Relaxed structures: amorphous Ti52La36Al12 oxide

A learned potential made each cell by melting and quenching, and DFT then relaxed it at 0 K.

A cell of the glass, with its volume free (Al5La13O65Ti19), relaxed in r2SCAN+rVV10:
102
Lattice="10.9397 0 0 0 10.9397 0 0 0 10.9397" pbc="T T T"
Ti 5.352 9.456 0.054
O 8.599 6.289 0.208
O 4.889 2.787 0.312
O 8.953 3.476 0.464
La 2.404 6.699 0.591
O 0.08 7.705 0.56
O 4.335 0.073 0.895
O 9.048 0.828 0.894
Al 5.118 4.498 0.961
O 0.586 3.966 1.122
Ti 7.636 7.631 1.051
O 8.867 9.221 1.125
Ti 7.969 4.772 1.167
O 4.23 8.341 1.165
Ti 10.375 2.245 1.272
La 2.118 10.125 1.6
Ti 4.845 1.594 1.727
O 1.132 1.36 1.886
Ti 7.731 10.754 1.878
Al 10.177 8.363 1.986
O 6.528 9.16 2.046
O 6.736 6.391 2.072
O 6.47 3.933 2.22
O 6.501 1.209 2.381
O 4.205 5.139 2.454
O 9.243 5.084 2.501
O 1.209 6.309 2.547
O 3.633 2.587 2.646
Ti 0.213 4.808 2.682
O 0.475 9.152 2.875
O 9.892 2.642 2.95
Ti 4.889 8.371 3.013
O 9.049 7.549 3.071
O 3.138 8.597 3.473
O 8.401 10.822 3.491
O 3.058 0.289 3.64
Ti 1.916 1.761 3.601
O 1.461 3.734 3.591
Ti 5.972 5.255 3.552
Ti 3.34 4.214 3.938
Al 9.011 5.999 4.036
La 7.938 2.254 4.208
O 5.373 6.985 4.186
O 5.327 9.699 4.239
O 7.536 4.901 4.464
O 10.643 5.477 4.544
La 1.155 7.651 4.581
O 5.037 4.106 4.746
La 7.68 8.898 4.746
O 0.738 1.232 4.834
Ti 3.605 10.069 5.034
O 2.867 2.742 5.137
O 2.886 5.724 5.065
O 10.125 9.068 5.499
O 8.5 6.753 5.582
O 1.789 9.775 5.64
Ti 10.858 10.725 5.812
O 9.351 0.972 5.895
La 0.542 3.676 5.978
Ti 4.245 6.597 6.083
O 3.872 8.347 6.131
O 8.634 3.73 6.358
Al 7.669 5.354 6.405
O 4.154 0.066 6.531
O 6.895 1.633 6.481
O 5.939 6.022 6.605
La 4.333 2.551 6.889
O 7.497 8.989 6.964
Ti 8.551 2.084 7.292
O 0.329 5.569 7.355
La 9.508 7.723 7.484
O 0.273 10.66 7.575
O 10.48 2.496 7.83
O 3.423 6.401 7.797
O 2.396 3.782 7.862
La 6.353 10.615 7.975
O 8.136 5.802 8.117
La 2.615 9.62 8.055
Al 1.914 5.494 8.16
O 5.405 4.039 8.38
O 0.762 8.055 8.445
O 8.709 0.505 8.679
Ti 0.316 1.105 8.926
O 5.294 1.559 8.934
O 7.9 2.928 8.901
O 2.1 1.105 8.951
La 5.773 6.259 9.024
O 4.742 9.335 9.311
La 9.852 4.463 9.371
O 9.275 8.857 9.537
Ti 6.196 2.992 9.568
O 1.378 5.331 9.837
Ti 0.25 8.768 10.025
Ti 8.886 10.535 10.216
O 0.127 2.36 10.285
La 2.412 3.208 10.284
O 10.88 10.646 10.316
O 2.093 9.041 10.418
O 6.471 7.897 10.641
O 6.961 10.521 10.647
O 6.523 4.66 10.723
O 3.984 5.246 10.743

A cell of the glass, with its volume free (Al4La14O65Ti19), relaxed in r2SCAN+rVV10:
102
Lattice="11.1071 0 0 0 11.1071 0 0 0 11.1071" pbc="T T T"
Ti 6.994 5.89 0.064
O 1.397 3.193 0.209
La 9.509 3.312 0.36
O 10.77 6.268 0.371
O 2.791 0.56 0.688
O 2.911 6.239 0.681
Ti 9.82 10.761 0.727
La 6.45 0.46 1.163
O 8.039 7.295 1.194
O 10.063 8.865 1.349
O 5.653 5.519 1.415
O 3.5 3.526 1.619
O 5.17 9.395 1.586
O 8.823 0.694 1.845
O 8.076 4.558 1.877
O 2.395 9.293 1.935
Ti 1.448 3.42 2.048
La 1.099 7.4 1.978
Ti 3.656 5.392 2.169
O 0.08 -0.001 2.342
Ti 2.043 0.076 2.274
O 10.775 3.571 2.307
O 6.07 2.543 2.442
Ti 6.433 4.254 2.671
O 1.855 5.143 2.787
Ti 8.76 8.107 2.766
O 1.894 1.876 2.948
O 3.798 7.254 3.007
Ti 4.08 9.182 2.975
O 10.039 7.033 3.439
O 3.493 10.993 3.411
O 6.371 0.045 3.503
Ti 9.814 0.413 3.58
O 4.689 4.7 3.586
O 8.809 9.862 3.697
O 7.265 7.912 3.818
La 4.145 2.196 3.948
La 9.426 4.514 4.002
O 9.339 2.082 4.157
O 7.087 4.658 4.473
Ti 6.879 9.791 4.452
O 5.062 9.057 4.636
La 5.438 6.595 4.78
O 1.166 9.396 4.814
O 10.376 0.294 5.405
O 2.501 3.219 5.412
O 10.76 5.215 5.725
La 10.978 7.543 5.732
O 5.147 3.3 5.766
O 2.044 6.038 5.838
O 7.451 1.814 5.888
Ti 1.252 4.241 6.149
Ti 9.443 1.921 6.178
O 7.059 10.188 6.237
Ti 0.783 10.506 6.169
Ti 6.748 3.805 6.336
O 8.663 3.767 6.428
O 11.022 2.743 6.496
O 4.886 0.727 6.742
O 4.372 7.162 6.677
O 8.954 7.251 6.799
O 1.882 0.599 6.94
Ti 6.636 0.848 7.151
La 4.436 9.604 7.224
O 6.341 5.368 7.301
Ti 2.559 6.931 7.324
O 10.836 9.464 7.286
O 2.228 8.741 7.429
La 3.735 2.675 7.554
O 1.763 4.043 7.878
O 9.297 1.171 7.96
La 9.322 5.312 8.013
O 6.286 2.654 8.129
O 0.722 6.793 8.141
La 8.215 8.889 8.149
Al 5.338 6.58 8.24
O 6.005 8.239 8.294
La 0.478 1.85 8.709
O 7.12 11.079 8.7
O 3.547 6.447 8.833
Ti 0.804 8.797 9.006
O 2.794 1.588 9.463
O 10.491 3.947 9.491
Al 8.556 0.639 9.577
O 3.961 9.991 9.603
O 1.142 10.542 9.553
O 10.179 8.639 9.717
O 3.735 3.976 9.823
Al 6.468 2.834 9.885
O 8.392 6.708 9.857
La 1.554 5.371 9.964
O 5.748 6.468 10.068
Al 2.714 11.064 10.109
O 7.331 4.322 10.3
O 1.686 8.032 10.389
O 10.19 0.949 10.542
O 7.764 1.856 10.548
O 8.343 10.322 10.828
O 5.208 2.036 10.85
La 4.117 8.067 10.85
Ti 3.446 2.709 10.953
Ti 9.556 7.515 11.05

A cell of the glass, with its volume free (Al4La12O62Ti19), relaxed in r2SCAN+rVV10:
97
Lattice="10.7859 0 0 0 10.7859 0 0 0 10.7859" pbc="T T T"
O 4.408 8.588 0.213
O 7.474 9.252 0.341
Al 1.653 8.847 0.417
O 10.64 8.95 0.537
La 3.548 6.076 0.601
Ti 6.986 0.176 0.724
O 10.721 1.136 0.847
O 2.383 10.474 0.78
O 5.843 4.697 0.933
La 8.96 2.808 1.001
La 9.13 7.047 0.988
Ti 4.235 10.458 1.13
Ti 4.839 2.967 1.227
O 0.241 5.426 1.199
O 6.523 2.048 1.687
O 3.234 3.853 1.729
O 6.738 7.072 1.776
Ti 9.924 10.154 1.788
O 8.389 0.477 1.944
O 3.975 1.391 1.919
O 2.422 8.086 1.915
O 8.3 4.841 2.226
O 5.75 10.252 2.174
La 1.706 1.588 2.475
Ti 6.325 5.466 2.518
O 9.068 8.697 2.593
Al 0.521 5.208 2.894
O 4.52 6.066 2.878
O 0.395 10.362 3.008
O 0.024 3.561 3.277
O 2.125 5.716 3.316
O 5.306 3.593 3.357
Ti 2.85 7.491 3.511
La 6.969 8.783 3.497
Ti 6.525 1.771 3.597
Ti 3.638 4.448 3.711
O 10.125 6.121 3.877
O 7.765 2.906 4.05
Ti 8.759 4.71 4.066
O 4.337 8.34 4.153
O 2.315 0.236 4.393
O 2.395 3.112 4.412
O 7.201 5.608 4.406
O 7.064 0.166 4.463
O 1.514 8.14 4.625
Ti 0.909 9.999 4.834
O 10.158 0.436 5.209
O 5.446 1.718 5.286
Ti 0.64 3.61 5.33
O 4.124 5.084 5.346
O 9.565 3.865 5.563
Ti 10.737 7.037 5.694
O 9.95 8.705 5.718
O 1.101 5.276 5.827
Al 4.648 8.514 5.842
O 6.409 8.756 5.84
La 6.125 3.945 6.036
Ti 6.209 0.079 6.129
La 3.053 1.513 6.178
O 4.413 10.214 6.334
O 9.39 6.281 6.584
O 1.046 2.76 6.842
O 1.1 10.384 6.755
Ti 9.966 10.497 6.797
O 7.894 10.525 7.045
O 3.973 7.623 7.14
O 1.099 7.357 7.294
La 2.983 5.548 7.374
O 7.677 2.737 7.51
O 4.357 3.337 7.49
La 7.89 7.846 7.522
O 6.965 5.368 7.844
La 9.425 4.209 7.938
O 5.847 0.959 7.951
O 9.748 1.08 8.135
Ti 7.803 1.179 8.326
O 9.797 8.955 8.389
O 3.153 1.109 8.626
Al 4.636 2.096 8.74
La 3.857 9.568 8.674
Ti 0.469 7.973 8.839
O 6.108 8.812 8.833
O 10.327 6.207 9.304
O 1.582 9.451 9.384
La 0.906 1.082 9.453
O 2.38 4.825 9.59
Ti 6.698 5.248 9.639
O 5.152 6.378 9.807
O 10.773 3.475 9.886
O 7.631 6.845 9.932
O 8.073 4.151 10.064
O 7.813 1.22 10.16
O 4.887 2.951 10.217
Ti 0.729 5.129 10.218
O 1.657 7.209 10.34
Ti 6.128 8.047 10.415
O 5.208 0.266 10.548

A cell of the glass, with its volume free (Al5La13O65Ti19), relaxed in r2SCAN+rVV10:
102
Lattice="10.8526 0 0 0 10.8526 0 0 0 10.8526" pbc="T T T"
O 10.267 3.487 0.025
O 1.851 7.966 0.092
O 5.023 3.491 0.155
O 6.108 10.829 0.152
Ti 5.085 1.525 0.509
O 8.521 9.747 0.753
Ti 8.5 2.992 0.857
O 4.396 6.357 0.911
O 1.426 1.718 0.972
O 1.733 5.138 1.013
O 9.37 1.325 1.098
Ti 10.645 4.986 1.114
O 7.044 7.763 1.102
Ti 2.618 6.748 1.157
La 2.336 10.287 1.221
Al 6.694 9.576 1.333
O 9.974 6.764 1.535
O 6.809 2.3 1.597
O 4.927 8.976 1.699
O 8.582 4.476 1.908
O 4.138 1.277 1.966
La 6.07 4.769 2.029
Ti 9.183 10.608 2.248
O 0.138 3.958 2.555
O 2.425 7.626 2.715
O 7.205 10.496 2.746
O 0.196 10.402 2.809
La 2.295 2.788 2.915
O 4.101 4.301 2.954
Ti 8.822 7.09 2.971
Ti 4.24 8.493 3.305
Ti 6.965 1.499 3.395
O 8.977 8.789 3.383
O 8.789 1.218 3.645
O 7.076 6.512 3.573
O 3.227 9.924 3.637
O 7.12 3.228 4.06
O 4.232 6.759 4.239
La 9.481 3.589 4.32
O 9.791 6.197 4.283
O 1.9 4.499 4.494
Ti 0.784 10.603 4.564
O 1.681 1.312 4.708
Ti 3.879 4.805 4.741
O 5.58 8.769 4.666
O 6.079 0.874 4.884
La 1.352 6.847 4.932
Ti 6.033 6.86 5.063
O 4.037 3.08 5.342
O 5.636 5.119 5.488
O 1.527 9.231 5.539
La 7.789 9.871 5.484
O 10.159 10.732 5.628
La 4.027 10.581 5.817
O 10.076 8.138 5.962
O 8.71 4.69 6.165
La 6.222 2.914 6.311
O 2.985 5.618 6.34
Ti 9.281 6.428 6.293
O 7.473 7.309 6.253
O 10.461 2.669 6.61
La 1.981 3.162 6.628
O 8.156 1.081 6.835
O 0.158 5.902 6.914
Ti 0.109 9.267 7.14
Ti 9.96 1.064 7.275
O 6.053 9.987 7.307
O 3.45 1.353 7.361
O 5.238 7.009 7.437
O 0.911 0.114 7.544
O 3.487 9.125 7.63
Al 3.918 5.863 7.776
O 6.958 4.673 7.951
O 9.426 9.748 8.074
Ti 7.033 6.557 8.25
Al 5.167 8.7 8.172
O 8.849 6.576 8.251
O 4.328 4.272 8.432
O 0.864 8.087 8.405
O 1.314 4.354 8.524
Al 1.014 6.139 8.529
La 9.579 4.114 8.566
Ti 2.488 0.607 8.725
O 6.17 2.154 8.732
O 2.744 6.545 8.896
La 7.446 0.099 9.03
O 9.566 1.541 9.066
O 1.317 1.907 9.242
O 6.801 8.242 9.176
Al 2.654 8.373 9.187
Ti 5.984 3.817 9.363
O 4.424 8.365 9.809
O 2.438 10.026 9.794
O 6.266 5.871 9.976
O 10.73 5.969 9.955
O 3.719 1.348 10.148
La 2.67 3.597 10.212
O 7.74 3.624 10.242
La 9.957 8.19 10.272
Ti 0.012 1.328 10.666
Ti 5.679 7.407 10.784
O 0.121 10.429 10.817

A cell of the glass, with its volume free (Al4La14O65Ti19), relaxed in r2SCAN+rVV10:
102
Lattice="11.1694 0 0 0 11.1694 0 0 0 11.1694" pbc="T T T"
O 0.12 2.227 0.213
O 8.631 2.203 0.264
Ti 4.645 2.602 0.437
La 5.947 5.946 0.41
Ti 0.161 8.603 0.363
O 1.16 10.44 0.718
O 8.133 9.837 0.842
Ti 9.625 5.775 0.911
O 1.652 7.829 0.901
O 6.292 3.479 0.967
O 3.893 9.737 1.202
O 0.167 5.052 1.299
O 3.62 1.161 1.434
O 8.131 6.846 1.582
La 10.091 0.528 1.689
O 3.681 3.568 1.693
La 2.562 5.759 1.783
O 10.386 8.824 1.92
Ti 7.731 3.035 2.041
Ti 2.518 10.614 1.988
La 5.792 10.927 2.065
O 9.119 4.391 2.298
O 4.859 6.414 2.338
Ti 8.365 8.523 2.252
O 7.696 1.344 2.519
O 1.557 1.026 2.799
Ti 11.027 3.964 2.899
Ti 2.938 2.221 2.97
O 6.823 9.047 3.019
O 10.402 2.327 3.273
O 1.725 3.714 3.299
O 1.542 9.47 3.281
O 6.998 3.869 3.602
Al 10.887 9.128 3.628
O 3.872 10.667 3.56
O 10.264 10.772 3.718
O 4.816 1.93 3.751
O 2.318 6.909 3.773
O 9.225 8.27 4.012
Al 5.092 6.409 4.052
O 10.897 5.071 4.317
Ti 5.551 3.395 4.554
Ti 2.474 8.484 4.619
O 4.411 4.852 4.666
O 6.704 6.49 4.727
La 8.623 5.339 4.876
La 0.321 1.003 5.032
O 4.482 7.82 4.998
Ti 4.203 0.32 5.145
O 2.74 1.718 5.082
O 0.37 8.744 5.272
La 6.941 8.765 5.343
La 1.918 5.088 5.449
O 5.99 11.099 5.43
O 3.26 9.955 5.876
O 6.319 3.013 6.127
O 2.342 7.393 6.191
Ti 9.927 8.664 6.286
O 9.636 1.838 6.373
O 8.785 10.043 6.376
O 0.813 3.049 6.512
O 8.868 7.216 6.462
La 7.611 0.935 6.96
Ti 4.149 7.703 6.959
O 9.196 4.441 7.079
O 4.003 0.939 7.212
Ti 2.506 2.248 7.213
O 3.325 3.845 7.174
O 1.385 0.284 7.353
O 0.774 5.894 7.418
Ti 10.359 3.14 7.483
O 5.821 8.398 7.503
Ti 2.969 10.639 7.713
Ti 1.261 7.6 7.81
O 4.118 6.213 7.873
O 10.809 8.462 7.896
La 5.648 4.224 8.059
O 3.022 8.707 8.092
La 9.481 6.291 8.718
O 6.991 2.423 8.817
O 1.975 2.422 8.91
O 6.934 5.974 8.888
O 9.905 1.996 9.01
Al 6.603 7.72 8.958
O 10.976 4.254 9.207
La 2.26 4.83 9.302
O 8.203 8.332 9.278
O 7.869 11.102 9.427
O 1.494 7.201 9.526
O 2.875 10.729 9.515
La 0.788 0.513 9.776
O 4.399 3.467 10.071
Ti 7.349 1.453 10.255
Al 8.607 9.7 10.258
Ti 10.102 3.155 10.438
O 5.693 7.957 10.422
O 10.345 9.96 10.427
La 3.439 8.447 10.492
O 8.93 4.801 10.773
O 3.649 5.992 10.936
O 10.243 7.148 10.985
O 5.834 1.064 11.167

A cell of the glass, with its volume free (Al5La13O65Ti19), relaxed in r2SCAN+rVV10:
102
Lattice="11.0438 0 0 0 11.0438 0 0 0 11.0438" pbc="T T T"
O 1.565 7.316 0.113
O 4.287 7.549 0.115
Ti 1.566 4.202 0.239
La 7.185 0.347 0.403
Al 7.15 5.121 0.402
O 2.727 9.997 0.537
La 0.391 0.534 0.62
O 9.296 10.557 0.566
O 4.802 0.719 0.912
O 9.334 2.315 0.876
O 5.598 4.581 1.037
O 3.006 4.874 1.032
Ti 5.908 8.227 1.028
O 0.128 4.714 1.136
Ti 5.099 2.677 1.295
O 8.35 4.993 1.629
O 7.261 9.521 1.829
O 6.673 2.221 1.973
O 9.227 7.575 2.04
Ti 9.289 9.37 2
O 0.114 9.543 2.105
O 2.487 0.94 2.155
O 6.477 6.94 2.153
La 0.469 6.969 2.199
O 4.769 9.045 2.178
Ti 3.827 10.73 2.364
O 4.13 3.02 2.849
La 9.912 3.447 2.875
O 0.27 1.547 2.971
La 4.495 5.49 3.007
Ti 8.133 6.127 3.119
Ti 1.995 2.309 3.387
O 5.044 0.279 3.523
O 1.341 3.966 3.625
O 9.812 5.631 3.786
O 2.51 6.7 3.775
O 9.109 9.789 3.839
O 2.755 9.709 3.886
O 6.896 5.072 4.02
La 6.476 9.438 4.049
La 6.177 2.343 4.407
La 0.502 10.492 4.351
O 0.116 7.899 4.455
O 5.006 7.598 4.615
O 8.516 2.711 4.712
O 7.949 7.471 4.707
Ti 3.255 8.106 4.672
Al 9.495 8.306 4.857
O 2.001 1.406 4.955
O 4.71 4.618 5.374
La 0.818 5.662 5.466
O 6.768 0.221 5.62
O 4.387 2.005 5.842
La 6.449 6.113 6.136
O 10.641 3.825 6.192
Ti 3.078 0.735 6.355
Ti 8.938 3.153 6.382
O 2.998 7.934 6.449
O 9.774 9.025 6.391
Ti 3.926 3.635 6.68
O 4.259 10.381 6.67
O 1.464 10.63 6.664
O 2.293 4.34 6.812
O 8.42 5.132 7.007
O 9.664 1.633 7.171
O 7.13 2.871 7.153
Ti 6.182 10.823 7.208
O 6.058 8.892 7.318
Al 4.217 8.66 7.543
O 10.973 6.301 7.714
O 2.846 1.828 7.783
Al 8.912 9.134 7.843
La 0.719 2.89 8.08
O 5.029 4.088 8.098
O 7.859 10.535 8.088
Ti 0.854 9.909 8.229
O 8.174 7.581 8.335
Ti 9.398 5.835 8.419
O 4.97 7.039 8.371
O 5.606 1.034 8.498
Al 9.188 0.677 8.579
Ti 6.364 2.76 8.797
O 10.119 10.1 8.753
O 1.492 8.295 8.895
O 9.991 4.196 9.149
O 3.782 9.419 9.101
Ti 6.472 7.865 9.168
O 1.408 0.019 9.393
O 7.911 1.655 9.515
O 10.336 1.625 9.646
O 1.738 5.065 9.596
Ti 0.731 6.71 9.566
La 3.611 0.786 9.906
O 10.083 6.712 10.049
O 7.454 4.016 10.055
La 4.322 5.309 10.064
Ti 9.126 2.943 10.29
O 4.997 2.783 10.361
O 6.392 9.209 10.383
O 6.675 6.563 10.486
Ti 2.882 8.595 10.54
O 1.77 2.46 10.79
